Relaxed structures: Fm-3m PtIn2(110) on I-42d AgGaSe2(101)

4 cells of PtIn2(110) on 3 of AgGaSe2(101), with [1-11] along [1-3-1]; the film is strained by −0.7% and −2.3% in the plane and +1.8% along its normal. The learned potential PET-MAD placed the film on the substrate, for up to three pairs of terminations. DFT then relaxed up to 6 Å on each side of the interface, with the rest of the substrate held and the rest of the film rigid, and the same atoms of each slab alone.

The interface (30 Ag, 30 Ga, 48 In, 24 Pt and 60 Se atoms), relaxed in r2SCAN+rVV10:
192
Lattice="8.9723 6.2408 0 -8.9723 6.2408 0 0 0 51.84" pbc="T T F"
Se -1.399 3.966 6.73
Se 4.583 3.966 6.73
Se 1.592 10.207 6.73
Se 1.618 1.597 7.55
Se -1.373 7.838 7.55
Se 4.609 7.838 7.55
Ga -6.334 5.726 7.82
Ga -0.353 5.726 7.82
Ga 5.629 5.726 7.82
Ga -2.99 3.384 8.405
Ga 2.992 3.384 8.405
Ga 0.001 9.625 8.405
Se -4.347 5.357 9.034
Se 1.634 5.357 9.034
Se 7.616 5.357 9.034
Ag 0.161 1.218 9.706
Ag -2.83 7.459 9.706
Ag 3.151 7.459 9.706
Se -1.709 2.935 10.425
Se -4.699 9.176 10.425
Se 1.282 9.176 10.425
Ag -5.982 4.845 11.045
Ag 0 4.845 11.045
Ag 5.981 4.845 11.045
Se -7.477 6.859 11.9
Se -1.495 6.859 11.9
Se 4.486 6.859 11.9
Ga -2.991 2.449 12.395
Ga 2.991 2.449 12.395
Ga 0 8.69 12.395
Se -4.302 4.367 13.051
Se 1.679 4.367 13.051
Se -1.311 10.608 13.051
Ga 0 0.045 13.707
Ga -2.991 6.286 13.707
Ga 2.991 6.286 13.707
Se -1.495 1.875 14.202
Se -4.486 8.116 14.202
Se 1.495 8.116 14.202
Ag 0 3.882 15.02
Ag -2.991 10.123 15.02
Ag 2.991 10.123 15.02
Se -7.661 5.801 15.676
Se -1.679 5.801 15.676
Se 4.302 5.801 15.676
Ag -5.981 7.719 16.332
Ag 0 7.719 16.332
Ag 5.981 7.719 16.332
Se -4.486 3.485 17.15
Se 1.495 3.485 17.15
Se -1.495 9.726 17.15
Ga -2.991 5.315 17.645
Ga 2.991 5.315 17.645
Ga 0 11.556 17.645
Se -1.311 0.993 18.301
Se -4.302 7.234 18.301
Se 1.679 7.234 18.301
Ga 0 2.912 18.957
Ga -2.991 9.152 18.957
Ga 2.991 9.152 18.957
Se -1.495 4.742 19.452
Se 4.486 4.742 19.452
Se 1.495 10.983 19.452
Ag -5.981 6.749 20.27
Ag 0 6.749 20.27
Ag 5.981 6.749 20.27
Se 1.311 2.426 20.926
Se -1.679 8.667 20.926
Se 4.302 8.667 20.926
Ag -2.991 4.345 21.582
Ag 2.991 4.345 21.582
Ag 0 10.586 21.582
Se -4.486 6.352 22.4
Se 1.495 6.352 22.4
Se 7.477 6.352 22.4
Ga 0 1.941 22.895
Ga -2.991 8.182 22.895
Ga 2.991 8.182 22.895
Se -1.311 3.86 23.551
Se 4.67 3.86 23.551
Se 1.679 10.1 23.551
Ga -5.981 5.778 24.207
Ga 0 5.778 24.207
Ga 5.981 5.778 24.207
Se 1.495 1.368 24.702
Se -1.495 7.608 24.702
Se 4.486 7.609 24.702
Ag -2.991 3.374 25.52
Ag 2.991 3.374 25.52
Ag 0 9.615 25.52
Se -4.67 5.293 26.176
Se 1.311 5.293 26.176
Se 7.293 5.293 26.176
Ag 0.023 0.932 26.836
Ag -2.895 7.113 26.86
Ag 3.047 7.168 26.889
Se -4.39 9.17 27.545
Se -1.45 2.975 27.589
Se 1.496 9.174 27.657
Ga 0.032 4.785 28.147
Ga 6.003 4.788 28.146
Ga -5.904 4.732 28.208
Se -7.276 6.658 28.778
Se -1.402 6.587 28.935
Se 4.748 6.741 28.87
Ga 3.055 2.339 29.311
Ga -2.929 2.488 29.423
Ga -0.066 8.558 29.405
Se 1.842 4.401 29.705
Se -1.473 10.481 29.974
Se -4.522 4.155 30.112
Ag -8.6 6.393 31.004
Se -1.333 2.19 31.227
Ag -2.764 6.051 31.202
Ag 3.627 6.428 31.225
Se -4.708 8.101 31.337
Se 1.163 7.754 31.382
Ag 5.279 4.221 31.704
Ag 0.195 4.298 31.717
Ag 0.673 10.145 32.16
In 2.652 4.636 33.439
In -6.098 4.742 33.632
In -1.752 4.671 33.613
Pt 0.468 6.314 33.596
In -6.287 7.787 33.561
In -1.751 7.898 33.608
In -1.738 10.94 33.642
In -1.823 1.437 33.746
Pt 4.91 6.146 33.704
Pt -8.442 6.162 33.744
Pt -3.905 6.268 33.743
In 2.823 7.818 33.752
Pt -1.76 3.156 35.843
Pt 2.702 3.195 35.778
In 0.482 1.578 35.907
In 0.462 4.757 35.86
In 0.496 7.81 35.915
Pt -1.771 9.385 35.915
Pt 2.741 9.43 35.893
In -3.972 4.714 35.968
In 4.954 4.689 35.97
In -4.047 7.835 35.951
In 4.986 7.792 35.955
In 0.477 10.92 36.012
In -1.766 1.614 38.145
In -6.255 7.863 38.127
In -6.249 4.715 38.196
In -1.753 4.679 38.16
In 2.707 4.671 38.154
Pt -8.495 6.291 38.209
Pt -4.012 6.272 38.204
Pt 0.49 6.256 38.184
Pt 4.956 6.26 38.213
In -1.757 7.824 38.172
In 2.718 7.84 38.158
In -1.762 10.956 38.208
In 0.482 1.554 40.452
Pt -1.761 3.133 40.452
Pt 2.725 3.133 40.452
In -4.004 4.713 40.452
In 0.482 4.713 40.452
In 4.968 4.713 40.452
In -4.004 7.794 40.452
In 0.482 7.794 40.452
In 4.968 7.794 40.452
Pt -1.761 9.374 40.452
Pt 2.725 9.374 40.452
In 0.482 10.953 40.452
In -1.763 1.578 42.725
In -6.247 4.684 42.73
In -1.761 4.684 42.73
In 2.726 4.684 42.73
In -6.249 7.819 42.725
In -1.763 7.819 42.725
In 2.723 7.819 42.725
In -1.761 10.925 42.73
Pt -8.491 6.25 42.753
Pt -4.005 6.25 42.753
Pt 0.481 6.25 42.753
Pt 4.967 6.25 42.753
Pt -1.764 3.129 44.938
Pt 2.722 3.129 44.938
Pt -1.764 9.37 44.938
Pt 2.722 9.37 44.938
In 0.479 1.575 45.084
In -4.007 4.681 45.082
In 0.479 4.681 45.082
In 4.965 4.681 45.082
In -4.007 7.816 45.084
In 0.479 7.816 45.084
In 4.965 7.816 45.084
In 0.479 10.922 45.082

The strained slab of Fm-3m PtIn2(110) alone (48 In and 24 Pt atoms), relaxed in r2SCAN+rVV10:
72
Lattice="8.9723 6.2408 0 -8.9723 6.2408 0 0 0 25.6" pbc="T T F"
In -1.77 1.588 7.088
In -6.256 4.721 7.087
In -1.77 4.721 7.087
In 2.716 4.721 7.087
In -6.256 7.829 7.088
In -1.77 7.829 7.088
In 2.717 7.829 7.088
In -1.77 10.962 7.087
Pt -8.499 6.275 7.228
Pt -4.013 6.275 7.228
Pt 0.473 6.275 7.228
Pt 4.96 6.275 7.228
In 0.474 1.598 9.448
Pt -1.769 3.155 9.354
Pt 2.717 3.155 9.354
In -4.012 4.713 9.449
In 0.474 4.713 9.449
In 4.96 4.713 9.449
In -4.012 7.839 9.448
In 0.474 7.839 9.448
In 4.96 7.839 9.448
Pt -1.769 9.396 9.354
Pt 2.717 9.396 9.354
In 0.474 10.954 9.449
In -1.769 1.609 11.673
In -6.255 4.703 11.672
In -1.769 4.703 11.672
In 2.717 4.703 11.672
Pt -8.498 6.277 11.683
Pt -4.012 6.277 11.683
Pt 0.474 6.277 11.683
Pt 4.96 6.277 11.683
In -6.255 7.85 11.673
In -1.769 7.85 11.673
In 2.717 7.85 11.673
In -1.769 10.944 11.672
In 0.474 1.577 13.939
Pt -1.769 3.157 13.94
Pt 2.717 3.157 13.94
In -4.012 4.736 13.939
In 0.474 4.736 13.939
In 4.96 4.736 13.939
In -4.012 7.818 13.939
In 0.474 7.818 13.939
In 4.96 7.818 13.939
Pt -1.769 9.398 13.94
Pt 2.717 9.398 13.94
In 0.474 10.977 13.939
In -1.771 1.602 16.212
In -6.255 4.708 16.217
In -1.769 4.708 16.217
In 2.717 4.708 16.217
Pt -8.5 6.274 16.24
Pt -4.014 6.274 16.24
Pt 0.473 6.274 16.24
Pt 4.959 6.274 16.24
In -6.257 7.842 16.212
In -1.771 7.842 16.212
In 2.715 7.842 16.212
In -1.769 10.948 16.217
Pt -1.773 3.153 18.425
Pt 2.714 3.153 18.425
Pt -1.772 9.394 18.425
Pt 2.714 9.394 18.425
In 0.471 1.599 18.571
In -4.015 4.705 18.57
In 0.471 4.705 18.57
In 4.957 4.705 18.57
In -4.015 7.839 18.571
In 0.471 7.839 18.571
In 4.957 7.839 18.571
In 0.471 10.945 18.57

The interface (30 Ag, 30 Ga, 48 In, 24 Pt and 60 Se atoms), relaxed in r2SCAN+rVV10:
192
Lattice="8.9723 6.2408 0 -8.9723 6.2408 0 0 0 51.84" pbc="T T F"
Se -5.089 6.401 6.689
Se 0.893 6.401 6.689
Se 6.874 6.401 6.689
Ag -3.182 4.954 7.236
Ag 2.8 4.954 7.236
Ag -0.191 11.195 7.236
Ag -0.307 1.465 8.023
Ag -3.298 7.706 8.023
Ag 2.684 7.706 8.023
Se -1.359 3.883 8.515
Se 4.622 3.883 8.515
Se 1.631 10.124 8.515
Ga -5.9 5.856 8.851
Ga 0.081 5.856 8.851
Ga 6.063 5.856 8.851
Se 1.711 1.488 9.624
Se -1.28 7.729 9.624
Se 4.702 7.729 9.624
Ga -2.985 3.444 10.265
Ga 2.996 3.444 10.265
Ga 0.005 9.684 10.265
Se -4.489 5.259 10.75
Se 1.492 5.259 10.75
Se 7.474 5.259 10.75
Ag 0 1.016 11.571
Ag -2.991 7.256 11.571
Ag 2.991 7.256 11.571
Se -1.679 2.934 12.227
Se -4.67 9.175 12.227
Se 1.311 9.175 12.227
Ag -5.981 4.853 12.883
Ag 0 4.853 12.883
Ag 5.981 4.853 12.883
Se -7.477 6.859 13.701
Se -1.495 6.859 13.701
Se 4.486 6.859 13.701
Ga -2.991 2.449 14.196
Ga 2.991 2.449 14.196
Ga 0 8.69 14.196
Se -4.302 4.367 14.852
Se 1.679 4.367 14.852
Se -1.311 10.608 14.852
Ga 0 0.045 15.508
Ga -2.991 6.286 15.508
Ga 2.991 6.286 15.508
Se -1.495 1.875 16.003
Se -4.486 8.116 16.003
Se 1.495 8.116 16.003
Ag 0 3.882 16.821
Ag -2.991 10.123 16.821
Ag 2.991 10.123 16.821
Se -7.661 5.801 17.477
Se -1.679 5.801 17.477
Se 4.302 5.801 17.477
Ag -5.981 7.719 18.133
Ag 0 7.719 18.133
Ag 5.981 7.719 18.133
Se -4.486 3.485 18.951
Se 1.495 3.485 18.951
Se -1.495 9.726 18.951
Ga -2.991 5.315 19.446
Ga 2.991 5.315 19.446
Ga 0 11.556 19.446
Se -1.311 0.993 20.102
Se -4.302 7.234 20.102
Se 1.679 7.234 20.102
Ga 0 2.912 20.758
Ga -2.991 9.152 20.758
Ga 2.991 9.152 20.758
Se -1.495 4.742 21.253
Se 4.486 4.742 21.253
Se 1.495 10.983 21.253
Ag -5.981 6.749 22.07
Ag 0 6.749 22.07
Ag 5.981 6.749 22.07
Se 1.311 2.426 22.727
Se -1.679 8.667 22.727
Se 4.302 8.667 22.727
Ag -2.991 4.345 23.383
Ag 2.991 4.345 23.383
Ag 0 10.586 23.383
Se -4.486 6.352 24.201
Se 1.495 6.352 24.201
Se 7.477 6.352 24.201
Ga 0 1.941 24.695
Ga -2.991 8.182 24.695
Ga 2.991 8.182 24.695
Se -1.311 3.86 25.352
Se 4.67 3.86 25.352
Se 1.679 10.1 25.352
Ga -5.981 5.778 26.008
Ga 0 5.778 26.008
Ga 5.981 5.778 26.008
Se 1.495 1.368 26.503
Se -1.495 7.608 26.503
Se 4.486 7.609 26.503
Ag 2.806 3.517 27.246
Ag -3.034 3.407 27.326
Ag 0.068 9.56 27.38
Se 7.378 5.324 27.899
Se -4.779 5.234 28.042
Se 1.337 5.546 27.969
Ag -3.017 7.118 28.572
Ag 0.162 0.885 28.734
Ag 3.247 7.319 28.846
Se -4.462 9.25 29.231
Se -1.269 3.042 29.265
Se 1.405 9.075 29.587
Ga 5.981 4.821 29.778
Ga -0.013 4.993 29.9
Ga -6.117 4.738 30.024
Se -1.61 6.607 30.715
Se -7.179 6.783 30.74
Se 5.01 6.778 30.74
Ga -2.039 2.143 31.337
Ga 3.441 2.494 31.319
Se 1.859 4.833 31.419
Ga -0.205 8.504 31.376
Se -1.387 10.662 31.518
Se -4.531 3.77 31.615
In -7.626 6.932 33.515
Pt -1.022 2.146 33.588
In 1.64 6.791 33.557
In 5.711 6.849 33.626
In -2.94 6.953 33.676
Pt -5.21 8.446 33.681
Pt 3.657 8.62 33.714
In -2.91 9.919 33.657
In 1.439 10.109 33.667
In 1.312 3.585 33.755
In -2.983 3.917 33.797
Pt -0.539 8.324 33.835
Pt 1.426 5.324 35.847
Pt 5.875 5.334 35.825
Pt -7.571 5.412 35.839
In -0.859 0.687 35.924
In 3.651 3.784 35.932
In -5.319 6.965 35.946
In 3.629 6.981 35.943
In -0.817 3.74 35.956
In -5.313 3.845 36.032
Pt -3.063 5.398 35.974
In -0.833 10.03 36.007
In -0.781 6.863 36.081
Pt -0.835 2.219 38.22
In -3.061 3.815 38.234
In 1.391 3.837 38.203
In -7.556 6.918 38.193
In -3.091 6.95 38.236
In 1.433 6.907 38.187
In 5.877 6.891 38.16
Pt -5.337 8.519 38.234
Pt 3.656 8.504 38.234
In -3.077 10.078 38.196
In 1.408 10.085 38.191
Pt -0.831 8.503 38.258
In -0.831 0.716 40.488
In -5.318 3.798 40.488
In -0.832 3.798 40.488
In 3.655 3.798 40.488
Pt -7.561 5.377 40.488
Pt -3.074 5.377 40.488
Pt 1.412 5.377 40.488
Pt 5.898 5.377 40.488
In -5.317 6.957 40.488
In -0.831 6.957 40.488
In 3.655 6.957 40.488
In -0.832 10.039 40.488
Pt -0.833 2.253 42.789
In -3.076 3.822 42.761
In 1.41 3.822 42.761
In -7.56 6.928 42.766
In -3.074 6.928 42.766
In 1.412 6.928 42.766
In 5.898 6.928 42.766
Pt -5.319 8.494 42.789
Pt -0.833 8.494 42.789
Pt 3.653 8.494 42.789
In -3.076 10.063 42.761
In 1.41 10.063 42.761
Pt -7.564 5.373 44.974
Pt -3.078 5.373 44.974
Pt 1.408 5.373 44.974
Pt 5.894 5.373 44.974
In -0.835 0.684 45.118
In -5.321 3.819 45.12
In -0.835 3.819 45.12
In 3.652 3.819 45.12
In -5.321 6.925 45.118
In -0.835 6.925 45.118
In 3.652 6.925 45.118
In -0.835 10.06 45.12
